Relaxed structures from a DFT study of La on Hf's site in a stack of amorphous HfO2 between Pt(111) electrodes

They can include metastable forms and reference structures, such as a clean host or a free molecule. Learned potentials proposed many of the starting structures, and made any amorphous part.

A periodic cell (Hf45LaO92Pt75), relaxed in r2SCAN:
213
Lattice="10.0476 0 0 0.3865 10.0402 0 -0.5314 -0.224 28.2501" pbc="T T T"
Pt 9 7.337 0.038
Pt 4.249 8.541 0.013
Pt 4.604 1.245 0.143
Pt 5.372 3.851 0.117
Pt 6.242 6.478 0.105
Pt 3.537 5.891 0.176
Pt 8.916 1.487 2.072
Pt 7.032 3.521 2.235
Pt 9.737 4.163 2.213
Pt 5.844 8.185 2.243
Pt 8.536 8.912 2.163
Pt 3.456 0.107 2.337
Pt 6.223 0.859 2.261
Pt 1.539 2.118 2.291
Pt 7.802 6.181 2.284
Pt 0.447 6.817 2.319
Pt 1.16 9.502 2.267
Pt 4.242 2.827 2.393
Pt 2.35 4.806 2.371
Pt 5.066 5.5 2.421
Pt 3.107 7.516 2.391
Pt 7.798 0.356 4.449
Pt 0.391 1.062 4.512
Pt 5.857 2.37 4.501
Pt 8.567 3.04 4.46
Pt 6.654 5.049 4.546
Pt 7.394 7.722 4.521
Pt 5.445 9.715 4.492
Pt 3.087 1.721 4.565
Pt 1.174 3.779 4.573
Pt 3.878 4.43 4.625
Pt 9.321 5.715 4.58
Pt 4.673 7.084 4.614
Pt 10.054 8.394 4.561
Pt 2.668 9.073 4.636
Pt 1.927 6.44 4.688
Pt 4.711 1.23 6.701
Pt 7.426 1.921 6.718
Pt 5.497 3.91 6.735
Pt 7.044 9.296 6.746
Pt 9.324 -0.04 6.821
Pt 1.958 0.62 6.824
Pt 0.028 2.647 6.822
Pt 2.733 3.311 6.802
Pt 8.169 4.627 6.825
Pt 6.227 6.609 6.824
Pt 8.933 7.328 6.845
Pt 4.305 8.643 6.822
Pt 3.521 5.991 6.9
Pt 0.786 5.315 6.979
Pt 1.535 8.002 7.026
Pt 6.274 0.793 9.05
Pt 4.34 2.746 8.957
Pt 3.613 0.187 9.063
Pt 1.623 2.222 9.074
Pt 7.046 3.408 9.085
Pt 2.376 4.881 9.121
Pt 5.201 5.416 9.07
Pt 7.789 6.246 9.121
Pt 5.909 8.208 9.124
Pt 8.92 1.489 9.185
Pt 9.656 4.175 9.232
Pt 3.193 7.604 9.157
Pt 1.233 9.652 9.24
Pt 0.377 6.912 9.32
Pt 8.545 8.899 9.303
O 5.29 4.724 11.102
O 2.778 4.913 11.107
O 3.248 7.765 11.215
O 0.917 0.084 11.282
O 9.276 4.237 11.263
O 9.973 6.788 11.444
Hf 3.886 3.097 11.529
Hf 4.898 6.712 11.641
Hf 9.018 0.813 11.842
Hf 7.201 4.091 11.865
O 3.762 0.997 11.968
Hf 1.38 8.158 11.959
Hf 0.98 4.88 12.14
Hf 7.944 7.973 12.114
O 5.862 8.398 12.072
O 7.175 0.009 12.155
O 7.028 6.108 12.3
O 8.043 2.396 12.577
O 5.503 2.908 12.738
O 2.216 3.119 12.675
O 9.654 8.973 12.908
Hf 5.32 0.211 13.143
O 1.882 6.458 13.156
O 0.181 1.595 13.31
Hf 2.158 1.136 13.396
O 4.66 6.463 13.609
O 2.224 9.064 13.578
O 0.04 4.427 13.884
O 7.267 4.236 14.045
O 7.73 7.764 14.134
O 4.036 1.567 14.396
Hf 8.874 2.76 14.461
O 4.652 9.101 14.52
Hf 3.172 7.527 14.558
O 6.467 0.877 14.736
Hf 6.527 6.105 14.684
Hf 5.624 2.864 14.879
O 0.394 7.19 15.146
Hf 9.356 8.816 15.11
O 8.961 0.876 15.395
O 1.942 1.071 15.415
O 5.137 4.621 15.632
Hf 0.792 5.352 15.576
O 2.714 5.797 15.733
O 7.42 2.861 16.147
Hf 3.749 0.182 16.202
O -0.095 3.324 16.165
O 5.484 7.05 16.232
O 7.752 6.019 16.308
O 3.155 8.281 16.446
O 8 8.851 16.592
O 5.024 1.834 16.686
O 0.55 9.224 16.752
Hf 7.097 0.814 16.854
Hf 0.512 1.289 16.881
Hf 4.16 5.769 17.194
Hf 8.338 4.416 17.43
O 0.134 5.509 17.419
O 5.793 9.493 17.629
Hf 6.861 7.583 17.708
O 2.212 0.281 17.768
O 3.455 4.053 17.911
O 8.831 1.103 17.974
Hf 1.797 8.396 18.046
O 6.345 4.279 18.208
O 1.206 2.412 18.462
Hf 4.923 2.846 18.482
O 2.692 6.597 18.576
O 6.657 1.606 18.848
O 5.229 6.633 18.93
O 7.92 6.162 18.988
O 8.956 3.699 19.155
O 4.155 1.171 19.29
La 1.265 4.597 19.325
O 7.428 8.556 19.53
O 0.396 8.001 19.649
Hf 2.218 1.211 19.713
O 2.794 8.945 19.809
Hf 8.641 1.849 19.894
Hf 5.793 0.077 20.011
O 0.272 0.623 20.245
Hf 6.42 5.012 20.153
O 4.808 3.741 20.326
Hf 3.707 7.136 20.402
Hf 8.775 7.348 20.569
O 2.266 2.88 20.947
O 7.445 0.746 21.112
O -0.025 5.594 21.145
O 7.303 3.424 21.191
O 2.591 5.537 21.15
O 5.092 8.631 21.255
Hf 1.298 9.081 21.381
O 5.045 5.948 21.493
O 5.055 1.166 21.642
O 7.565 5.952 21.611
O 9.546 2.566 21.708
O 2.377 0.509 21.806
Hf 3.719 3.999 22.081
O 2.641 7.775 22.2
O -0.002 7.831 22.252
Hf 8.865 4.377 22.381
O 7.747 8.427 22.36
Hf 6.179 7.241 22.572
Hf 6.698 1.935 22.655
Hf 1.115 1.974 22.742
Hf 1.308 6.18 22.802
Hf 4 -0.026 22.901
O 0.891 4.133 23.111
O 0.361 0.033 23.18
O 5.43 3.618 23.212
O 2.943 2.608 23.439
O 2.968 5.279 23.811
O 9.33 5.841 23.771
O 7.955 0.766 23.904
O 7.864 3.314 23.946
O 5.113 8.364 23.893
Hf 9.125 8.913 23.87
O 5.38 0.984 24.006
O 6.237 6.074 24.183
O 2.969 0.279 24.805
O 0.574 2.346 24.796
O 0.798 7.697 24.771
Hf 2.195 3.826 24.98
Hf 6.072 4.25 25.088
O 7.967 7.81 25.224
Hf 8.73 1.9 25.395
Hf 5.764 7.621 25.645
O 4.162 3.313 25.697
Hf 9.294 6.227 25.682
Hf 1.957 9.123 25.686
O 9.479 -0.058 25.817
Hf 4.67 1.265 25.799
O 6.628 2.232 26.023
O 0.894 5.04 26.03
O 7.931 4.722 26.095
O 3.635 8.057 26.208
O 6.052 9.549 26.28
O 5.375 5.781 26.418
Pt 9.29 9.786 27.92
Pt 1.486 0.35 28.137
Pt 6.941 1.845 28.096
Pt -0.401 2.372 28.068
Pt 2.204 2.972 28.234
Pt 7.818 4.464 28.161
Pt 0.454 5.023 28.164
Pt 1.056 7.728 28.209
Pt 6.522 9.158 28.217

A periodic cell (Hf45LaO92Pt75), relaxed in r2SCAN:
213
Lattice="10.0476 0 0 0.3865 10.0402 0 -0.5314 -0.224 28.2501" pbc="T T T"
Pt 8.998 7.341 0.036
Pt 4.251 8.539 0.013
Pt 4.605 1.244 0.141
Pt 5.373 3.848 0.112
Pt 6.242 6.477 0.106
Pt 3.538 5.89 0.173
Pt 8.908 1.478 2.069
Pt 7.023 3.512 2.234
Pt 9.727 4.154 2.214
Pt 5.837 8.177 2.245
Pt 8.527 8.904 2.169
Pt 3.449 0.101 2.332
Pt 6.216 0.851 2.263
Pt 1.531 2.111 2.289
Pt 7.795 6.173 2.285
Pt 0.439 6.809 2.316
Pt 1.151 9.495 2.262
Pt 4.236 2.821 2.39
Pt 2.342 4.798 2.367
Pt 5.059 5.492 2.419
Pt 3.099 7.508 2.386
Pt 7.783 0.347 4.453
Pt 0.376 1.052 4.507
Pt 5.842 2.361 4.503
Pt 8.551 3.029 4.461
Pt 6.639 5.038 4.547
Pt 7.379 7.711 4.524
Pt 5.431 9.705 4.492
Pt 3.075 1.711 4.559
Pt 1.159 3.768 4.569
Pt 3.865 4.419 4.622
Pt 9.306 5.704 4.581
Pt 4.659 7.073 4.612
Pt 10.04 8.383 4.558
Pt 2.655 9.063 4.627
Pt 1.913 6.427 4.68
Pt 4.691 1.222 6.701
Pt 7.403 1.912 6.721
Pt 5.475 3.901 6.74
Pt 7.021 9.287 6.749
Pt 9.302 -0.05 6.815
Pt 1.94 0.609 6.813
Pt 0.006 2.636 6.819
Pt 2.714 3.298 6.796
Pt 8.146 4.615 6.827
Pt 6.206 6.599 6.825
Pt 8.91 7.318 6.843
Pt 4.286 8.633 6.816
Pt 3.5 5.979 6.895
Pt 0.763 5.304 6.97
Pt 1.516 7.989 7.013
Pt 4.314 2.738 8.963
Pt 3.585 0.177 9.055
Pt 6.244 0.784 9.055
Pt 1.598 2.211 9.064
Pt 7.016 3.399 9.094
Pt 2.352 4.868 9.107
Pt 5.173 5.411 9.075
Pt 7.759 6.234 9.12
Pt 3.168 7.592 9.146
Pt 5.881 8.198 9.126
Pt 8.889 1.481 9.182
Pt 9.629 4.162 9.229
Pt 1.199 9.644 9.217
Pt 0.344 6.9 9.309
Pt 8.514 8.89 9.297
O 5.267 4.736 11.113
O 2.748 4.893 11.089
O 0.886 0.089 11.248
O 3.24 7.769 11.198
O 9.252 4.235 11.261
O 9.929 6.797 11.432
Hf 3.874 3.1 11.536
Hf 4.88 6.719 11.672
Hf 9.002 0.819 11.844
Hf 7.18 4.094 11.875
Hf 1.357 8.164 11.911
O 3.755 1.002 11.978
Hf 0.958 4.874 12.129
Hf 7.936 7.973 12.126
O 5.852 8.398 12.101
O 7.162 0.009 12.165
O 7.001 6.11 12.329
O 8.027 2.397 12.586
O 5.491 2.921 12.747
O 2.208 3.127 12.686
O 9.649 8.979 12.9
O 1.86 6.463 13.101
Hf 5.305 0.209 13.159
O 0.178 1.605 13.301
Hf 2.159 1.14 13.405
O 2.2 9.077 13.531
O 4.62 6.483 13.635
O 0.017 4.448 13.882
O 7.26 4.231 14.05
O 7.763 7.754 14.147
O 4.037 1.579 14.405
Hf 8.873 2.765 14.461
Hf 3.081 7.528 14.54
O 4.6 9.101 14.524
Hf 6.531 6.102 14.694
O 6.448 0.859 14.757
Hf 5.62 2.875 14.892
O 0.522 7.25 15.132
Hf 9.382 8.824 15.11
O 8.968 0.872 15.387
O 1.949 1.039 15.414
Hf 0.768 5.368 15.577
O 5.155 4.64 15.651
O 2.695 5.737 15.684
O 7.426 2.854 16.144
Hf 3.778 0.166 16.22
O -0.086 3.329 16.164
O 7.807 5.997 16.286
O 5.544 7.058 16.251
O 3.18 8.179 16.48
O 8.034 8.848 16.605
O 5.019 1.841 16.693
O 0.567 9.236 16.76
Hf 7.112 0.813 16.856
Hf 0.537 1.292 16.88
Hf 4.121 5.861 17.162
Hf 8.364 4.404 17.445
O 0.156 5.529 17.428
O 5.808 9.492 17.616
Hf 6.898 7.577 17.719
O 2.244 0.252 17.758
O 3.507 4.127 17.917
O 8.855 1.126 17.968
Hf 1.792 8.396 18.064
O 6.418 4.24 18.246
O 1.301 2.418 18.42
Hf 4.936 2.876 18.473
O 2.685 6.605 18.607
O 6.674 1.596 18.845
O 5.241 6.635 18.93
O 7.94 6.158 18.992
O 9.036 3.684 19.155
O 4.18 1.187 19.282
La 1.3 4.594 19.326
O 7.436 8.556 19.539
Hf 2.248 1.21 19.709
O 0.396 8.023 19.656
O 2.804 8.955 19.816
Hf 8.648 1.852 19.897
Hf 5.806 0.087 20.014
O 0.291 0.641 20.226
Hf 6.424 5.024 20.16
O 4.817 3.749 20.331
Hf 3.718 7.143 20.413
Hf 8.786 7.349 20.583
O 2.278 2.88 20.948
O 7.455 0.748 21.119
O -0.014 5.603 21.145
O 7.324 3.429 21.177
O 2.603 5.542 21.162
O 5.102 8.638 21.262
Hf 1.305 9.094 21.381
O 5.052 5.957 21.504
O 5.064 1.173 21.643
O 7.573 5.954 21.619
O 9.549 2.558 21.721
O 2.389 0.515 21.809
Hf 3.729 4.004 22.086
O 2.647 7.786 22.202
O 0.012 7.837 22.256
Hf 8.882 4.38 22.38
O 7.761 8.428 22.361
Hf 6.19 7.248 22.579
Hf 6.711 1.943 22.656
Hf 1.128 1.981 22.743
Hf 1.319 6.188 22.807
Hf 4.011 -0.021 22.902
O 0.904 4.138 23.108
O 0.361 0.047 23.168
O 5.445 3.626 23.211
O 2.957 2.615 23.445
O 2.978 5.286 23.82
O 9.343 5.845 23.772
O 7.959 0.77 23.908
O 7.875 3.32 23.945
O 5.126 8.372 23.898
Hf 9.138 8.921 23.873
O 5.389 0.993 24.006
O 6.248 6.08 24.188
O 2.978 0.282 24.808
O 0.585 2.352 24.796
O 0.811 7.704 24.767
Hf 2.206 3.831 24.985
Hf 6.083 4.255 25.09
O 7.978 7.816 25.224
Hf 8.742 1.903 25.394
Hf 5.777 7.624 25.65
O 4.175 3.319 25.702
Hf 9.303 6.232 25.684
Hf 1.974 9.12 25.693
O 9.49 -0.054 25.813
Hf 4.681 1.27 25.8
O 6.638 2.237 26.022
O 0.901 5.043 26.031
O 7.939 4.73 26.095
O 3.649 8.054 26.208
O 6.062 9.555 26.28
O 5.383 5.783 26.419
Pt 9.293 9.791 27.918
Pt 1.487 0.351 28.138
Pt 6.946 1.849 28.093
Pt -0.399 2.376 28.066
Pt 2.204 2.971 28.232
Pt 7.822 4.468 28.161
Pt 0.456 5.026 28.164
Pt 1.054 7.727 28.201
Pt 6.525 9.162 28.219

A periodic cell (Hf46O92Pt75), relaxed in r2SCAN:
213
Lattice="10.0476 0 0 0.3865 10.0402 0 -0.5314 -0.224 28.2501" pbc="T T T"
Pt 9.038 7.361 0.011
Pt 4.283 8.566 0.006
Pt 4.635 1.275 0.139
Pt 5.409 3.88 0.14
Pt 6.274 6.497 0.09
Pt 3.564 5.918 0.178
Pt 8.929 1.502 2.06
Pt 7.05 3.533 2.248
Pt 9.746 4.181 2.2
Pt 5.86 8.199 2.243
Pt 8.548 8.92 2.165
Pt 3.473 0.128 2.332
Pt 6.241 0.869 2.268
Pt 1.549 2.142 2.29
Pt 7.818 6.198 2.277
Pt 0.461 6.837 2.316
Pt 1.173 9.522 2.265
Pt 4.256 2.845 2.401
Pt 2.361 4.83 2.372
Pt 5.083 5.522 2.427
Pt 3.121 7.537 2.394
Pt 7.806 0.368 4.465
Pt 0.398 1.08 4.509
Pt 5.867 2.385 4.512
Pt 8.579 3.054 4.463
Pt 7.4 7.735 4.534
Pt 5.451 9.728 4.499
Pt 3.095 1.737 4.568
Pt 1.182 3.8 4.572
Pt 3.886 4.451 4.628
Pt 6.664 5.066 4.555
Pt 9.327 5.732 4.582
Pt 4.678 7.102 4.624
Pt 10.061 8.413 4.567
Pt 2.674 9.093 4.641
Pt 1.931 6.464 4.698
Pt 4.723 1.246 6.708
Pt 7.436 1.948 6.732
Pt 5.503 3.936 6.749
Pt 9.335 -0.016 6.838
Pt 1.967 0.639 6.83
Pt 0.034 2.668 6.824
Pt 2.741 3.33 6.803
Pt 8.173 4.655 6.838
Pt 6.233 6.628 6.842
Pt 4.314 8.66 6.836
Pt 7.055 9.314 6.769
Pt 3.524 6.01 6.91
Pt 8.94 7.354 6.86
Pt 0.788 5.339 6.98
Pt 1.543 8.029 7.058
Pt 4.35 2.771 8.96
Pt 3.626 0.205 9.073
Pt 6.289 0.82 9.062
Pt 1.63 2.245 9.078
Pt 7.045 3.437 9.112
Pt 2.381 4.903 9.122
Pt 5.208 5.458 9.102
Pt 5.926 8.237 9.147
Pt 8.937 1.518 9.211
Pt 9.657 4.204 9.233
Pt 7.797 6.281 9.152
Pt 3.218 7.616 9.185
Pt 0.392 6.942 9.336
Pt 1.262 9.677 9.289
Pt 8.572 8.932 9.364
O 2.74 4.891 11.117
O 5.261 4.736 11.157
O 9.247 4.249 11.268
O 3.284 7.751 11.256
O 0.951 0.16 11.378
Hf 3.848 3.082 11.52
O 9.951 6.811 11.467
Hf 4.896 6.689 11.745
Hf 7.161 4.087 11.848
Hf 9.004 0.844 11.861
Hf 1.389 8.182 11.916
O 3.741 0.962 11.974
Hf 7.988 7.997 12.037
Hf 0.944 4.863 12.145
O 7.168 0.012 12.186
O 5.885 8.361 12.157
O 7.085 6.104 12.371
O 8.009 2.431 12.593
O 2.172 3.094 12.673
O 5.419 2.87 12.76
O 9.678 8.995 12.921
O 1.862 6.454 13.117
Hf 5.286 0.186 13.152
Hf 2.09 1.105 13.344
O 0.12 1.623 13.368
O 2.28 9.026 13.559
O 4.693 6.366 13.73
O -0.04 4.458 13.9
O 7.052 4.201 14.086
O 7.845 7.777 14.136
O 3.971 1.489 14.421
Hf 8.786 2.791 14.49
Hf 3.069 7.422 14.545
Hf 6.794 6.158 14.643
O 4.691 9.012 14.602
O 6.475 0.973 14.682
Hf 5.521 2.809 14.916
Hf 9.385 8.845 15.136
O 0.608 7.327 15.216
O 8.923 0.884 15.425
O 1.882 0.955 15.385
Hf 0.574 5.4 15.643
O 2.595 5.656 15.687
O 8.37 5.689 15.951
Hf 3.678 0.107 16.189
O 7.392 2.868 16.184
O -0.101 3.302 16.174
O 4.811 4.107 16.298
O 5.743 6.65 16.32
O 3.215 8.064 16.523
O 7.902 8.845 16.587
O 5.058 1.579 16.695
Hf 7.154 0.867 16.843
O 0.473 9.275 16.824
Hf 0.527 1.347 16.87
Hf 3.955 5.801 17.198
Hf 8.444 4.385 17.566
O 2.171 0.262 17.742
O 0.379 5.354 17.664
Hf 6.732 7.681 17.844
O 5.584 9.325 17.859
O 8.851 1.249 17.97
Hf 1.73 8.385 18.059
O 1.381 2.555 18.347
Hf 4.897 2.962 18.261
O 6.553 4.137 18.333
O 3.267 4.231 18.308
O 2.528 6.571 18.65
O 6.629 1.563 18.797
O 7.927 6.158 18.878
O 5.158 6.565 18.925
O 4.132 1.319 19.213
O 9.315 3.672 19.247
Hf 1.344 4.478 19.325
O 0.324 8.106 19.615
O 7.372 8.531 19.627
Hf 2.228 1.247 19.654
O 2.774 8.956 19.768
Hf 8.589 1.861 19.93
Hf 5.696 0.124 19.985
O 0.261 0.693 20.189
Hf 6.364 5.003 20.16
O 4.835 3.7 20.266
Hf 3.653 7.119 20.377
Hf 8.777 7.321 20.552
O 2.081 2.966 20.816
O 2.533 5.439 20.975
O 0.026 5.533 20.959
O 7.382 0.727 21.098
O 7.335 3.42 21.093
O 5.04 8.656 21.245
Hf 1.27 9.103 21.323
O 4.978 5.945 21.496
O 5.006 1.222 21.616
O 7.55 5.944 21.575
O 2.367 0.534 21.736
O 9.404 2.453 21.815
Hf 3.739 3.976 21.997
O 2.584 7.718 22.103
O -0.002 7.802 22.193
Hf 8.865 4.357 22.334
O 7.754 8.405 22.371
Hf 6.144 7.28 22.535
Hf 6.705 1.939 22.641
Hf 1.075 1.957 22.697
Hf 1.291 6.134 22.683
Hf 3.976 0.037 22.911
O 0.855 4.102 23.017
O 0.338 0.023 23.102
O 5.442 3.643 23.141
O 2.939 2.591 23.314
O 2.954 5.251 23.672
O 9.357 5.842 23.693
O 7.947 0.768 23.904
O 7.847 3.346 23.9
O 5.106 8.405 23.867
Hf 9.131 8.91 23.863
O 5.379 1.021 23.985
O 6.213 6.105 24.14
O 0.587 2.343 24.743
O 2.959 0.304 24.801
O 0.787 7.731 24.761
Hf 2.205 3.815 24.9
Hf 6.081 4.276 25.046
O 7.988 7.793 25.21
Hf 8.742 1.904 25.387
O 4.149 3.321 25.602
Hf 9.334 6.216 25.635
Hf 5.773 7.636 25.626
Hf 1.973 9.115 25.716
O 9.494 -0.03 25.788
Hf 4.709 1.292 25.814
O 0.947 5.042 25.943
O 6.632 2.264 25.995
O 7.949 4.733 26.047
O 3.665 8.063 26.19
O 6.082 9.562 26.256
O 5.407 5.789 26.396
Pt 8.931 -0.219 27.925
Pt -0.368 2.406 28.041
Pt 1.512 0.383 28.14
Pt 6.977 1.87 28.085
Pt 7.857 4.489 28.135
Pt 0.482 5.059 28.146
Pt 2.234 3.006 28.241
Pt 1.086 7.756 28.198
Pt 6.552 9.178 28.207

A periodic cell (Hf45LaO92Pt75), relaxed in HSE06:
213
Lattice="10.0476 0 0 0.3865 10.0402 0 -0.5314 -0.224 28.2501" pbc="T T T"
Pt 2.782 3.126 0.014
Pt 4.31 8.496 0.044
Pt 6.294 6.427 0.133
Pt 9.042 7.263 0.12
Pt 1.625 7.906 0.061
Pt 4.646 1.224 0.175
Pt 5.448 3.809 0.17
Pt 3.59 5.829 0.236
Pt 8.899 1.493 1.984
Pt 8.575 8.92 2.105
Pt 1.495 2.094 2.247
Pt 9.716 4.131 2.171
Pt 5.903 8.188 2.238
Pt 6.247 0.851 2.254
Pt 7.006 3.465 2.285
Pt 7.814 6.119 2.323
Pt 1.171 9.459 2.306
Pt 3.47 0.099 2.376
Pt 4.205 2.807 2.416
Pt 2.364 4.796 2.362
Pt 0.464 6.763 2.393
Pt 5.102 5.49 2.467
Pt 3.154 7.513 2.458
Pt 7.79 0.344 4.389
Pt 0.348 1.071 4.429
Pt 8.538 3.012 4.44
Pt 5.769 2.331 4.525
Pt 1.182 3.802 4.516
Pt 7.422 7.703 4.5
Pt 5.423 9.706 4.489
Pt 3.001 1.726 4.554
Pt 3.88 4.456 4.637
Pt 6.662 5.014 4.582
Pt 9.328 5.652 4.615
Pt 4.719 7.1 4.629
Pt 10.033 8.355 4.588
Pt 1.942 6.443 4.73
Pt 2.623 9.068 4.698
Pt 4.645 1.222 6.694
Pt 7.382 1.927 6.682
Pt 0.004 2.671 6.744
Pt 5.491 3.911 6.745
Pt 7.007 9.296 6.695
Pt 9.287 -0.008 6.756
Pt 1.905 0.631 6.813
Pt 2.734 3.364 6.777
Pt 8.168 4.644 6.841
Pt 6.224 6.608 6.832
Pt 4.264 8.63 6.826
Pt 3.513 6.016 6.932
Pt 8.926 7.348 6.851
Pt 0.781 5.315 7.003
Pt 1.494 7.993 7.085
Pt 4.321 2.772 8.94
Pt 3.635 0.225 9.035
Pt 6.272 0.839 9.028
Pt 1.599 2.272 8.985
Pt 8.901 1.528 9.12
Pt 7.054 3.444 9.052
Pt 5.208 5.429 9.075
Pt 7.782 6.333 9.113
Pt 5.889 8.258 9.086
Pt 9.633 4.265 9.246
Pt 2.314 4.931 9.163
Pt 3.182 7.631 9.199
Pt 1.228 9.714 9.216
Pt 8.523 8.955 9.26
Pt 0.381 7.015 9.366
O 5.297 4.752 11.044
O 2.797 4.931 11.116
O 0.857 0.101 11.21
O 9.262 4.252 11.25
O 3.257 7.813 11.21
O 9.93 6.82 11.41
Hf 3.884 3.114 11.511
Hf 4.874 6.715 11.671
Hf 8.988 0.823 11.82
Hf 7.191 4.11 11.861
Hf 1.356 8.184 11.908
O 3.766 1.023 11.984
Hf 0.981 4.877 12.116
Hf 7.929 7.977 12.12
O 5.852 8.392 12.097
O 7.157 0.004 12.162
O 6.985 6.115 12.324
O 8.017 2.403 12.566
O 2.2 3.124 12.642
O 5.476 2.999 12.745
O 9.647 8.988 12.887
O 1.852 6.484 13.088
Hf 5.296 0.194 13.158
O 0.169 1.6 13.28
Hf 2.162 1.161 13.406
O 2.204 9.097 13.521
O 4.611 6.486 13.631
O 0.041 4.445 13.871
O 7.28 4.24 14.043
O 7.771 7.746 14.137
O 4.042 1.58 14.398
Hf 8.877 2.765 14.443
Hf 3.072 7.535 14.534
O 4.592 9.102 14.525
O 6.442 0.868 14.74
Hf 6.524 6.1 14.697
Hf 5.621 2.877 14.883
O 0.521 7.254 15.136
Hf 9.377 8.825 15.106
O 8.965 0.873 15.38
O 1.951 1.061 15.413
O 5.159 4.644 15.642
Hf 0.76 5.37 15.573
O 2.688 5.742 15.677
O 7.421 2.852 16.129
O -0.099 3.332 16.149
Hf 3.775 0.163 16.221
O 7.794 5.996 16.296
O 5.535 7.053 16.251
O 3.167 8.186 16.472
O 8.028 8.85 16.597
O 5.02 1.842 16.688
Hf 7.106 0.815 16.847
O 0.558 9.242 16.759
Hf 0.529 1.291 16.876
Hf 4.114 5.853 17.157
Hf 8.357 4.397 17.441
O 0.15 5.51 17.426
O 5.801 9.49 17.585
Hf 6.886 7.58 17.715
O 2.234 0.246 17.756
O 3.512 4.123 17.918
O 8.844 1.144 17.96
Hf 1.783 8.392 18.058
O 6.419 4.22 18.256
O 1.306 2.413 18.412
Hf 4.934 2.864 18.476
O 2.672 6.6 18.6
O 6.663 1.576 18.845
O 5.227 6.624 18.92
O 7.922 6.157 19
O 9.032 3.68 19.152
O 4.176 1.175 19.285
La 1.292 4.577 19.318
O 7.415 8.549 19.543
Hf 2.24 1.198 19.704
O 0.378 8.026 19.661
O 2.788 8.944 19.811
Hf 8.631 1.853 19.896
Hf 5.798 0.082 20.034
O 0.285 0.645 20.225
Hf 6.415 5.018 20.16
O 4.811 3.74 20.331
Hf 3.707 7.133 20.41
Hf 8.771 7.338 20.588
O 2.263 2.864 20.942
O 7.438 0.752 21.127
O 2.595 5.517 21.146
O -0.027 5.593 21.138
O 7.309 3.427 21.184
O 5.087 8.625 21.275
Hf 1.285 9.086 21.374
O 5.042 5.953 21.498
O 7.56 5.947 21.626
O 5.051 1.153 21.66
O 9.527 2.559 21.711
O 2.374 0.494 21.811
Hf 3.718 3.984 22.083
O 2.62 7.761 22.178
O 0.004 7.822 22.262
Hf 8.866 4.37 22.384
O 7.752 8.409 22.369
Hf 6.173 7.239 22.589
Hf 6.689 1.936 22.673
Hf 1.105 1.969 22.72
Hf 1.308 6.165 22.772
Hf 3.993 -0.027 22.925
O 0.315 0.048 23.136
O 0.889 4.119 23.091
O 5.425 3.616 23.223
O 2.931 2.595 23.435
O 2.949 5.265 23.804
O 9.362 5.825 23.784
O 7.936 0.753 23.932
O 7.859 3.308 23.943
O 5.113 8.365 23.909
Hf 9.13 8.91 23.878
O 5.357 0.996 24.022
O 6.205 6.075 24.205
O 2.956 0.254 24.837
O 0.562 2.344 24.776
O 0.786 7.718 24.816
Hf 2.178 3.813 24.963
Hf 6.054 4.252 25.114
O 7.972 7.79 25.226
Hf 8.724 1.907 25.389
O 4.126 3.304 25.696
Hf 9.294 6.229 25.69
Hf 5.76 7.611 25.669
Hf 4.664 1.268 25.825
Hf 1.985 9.091 25.756
O 9.486 -0.056 25.857
O 6.606 2.246 26.023
O 7.925 4.724 26.087
O 0.901 5.032 26.08
O 3.646 8.026 26.262
O 6.048 9.543 26.281
O 5.398 5.773 26.463
Pt 9.329 9.743 27.867
Pt 7.028 1.835 28.031
Pt -0.338 2.336 28.005
Pt 7.917 4.433 28.121
Pt 0.539 4.966 28.143
Pt 1.527 0.289 28.187
Pt 6.553 9.155 28.177
